Relaxed crystal structures

Ni2As2O7 (C2/m), relaxed in r2SCAN+U:
{"group": "C2/m", "cell": {"a": 6.466, "b": 8.506, "c": 4.751, "beta": 101.94}, "sites": [["Ni", "4g", 0, 0.3123, 0], ["As", "4i", 0.238, 0, 0.4013], ["O", "2c", 0, 0, 0.5], ["O", "4i", 0.402, 0, 0.7286], ["O", "8j", 0.2385, 0.1668, 0.2129]]}

NiO (P63/mmc), relaxed in r2SCAN+U:
{"group": "P6_3/mmc", "cell": {"a": 2.934, "c": 9.869}, "sites": [["Ni", "4f", "1/3", "2/3", 0.1229], ["O", "2a", 0, 0, 0], ["O", "2d", "1/3", "2/3", 0.75]]}

NiO (P63/mmc), relaxed in r2SCAN+U:
{"group": "P6_3/mmc", "cell": {"a": 2.947, "c": 19.522}, "sites": [["Ni", "4f", "1/3", "2/3", 0.062], ["Ni", "4e", 0, 0, 0.1859], ["O", "2a", 0, 0, 0], ["O", "4f", "2/3", "1/3", 0.124], ["O", "2c", "1/3", "2/3", 0.25]]}

NiO (R-3m), relaxed in r2SCAN+U:
{"group": "R-3m", "cell": {"a": 2.949, "c": 73.034}, "sites": [["Ni", "6c", 0, 0, 0.6832], ["Ni", "6c", 0, 0, 0.0497], ["Ni", "6c", 0, 0, 0.4161], ["Ni", "6c", 0, 0, 0.4504], ["Ni", "6c", 0, 0, 0.1501], ["O", "3a", 0, 0, 0], ["O", "6c", 0, 0, 0.3665], ["O", "6c", 0, 0, 0.7329], ["O", "6c", 0, 0, 0.0999], ["O", "6c", 0, 0, 0.8002], ["O", "3b", 0, 0, 0.5]]}
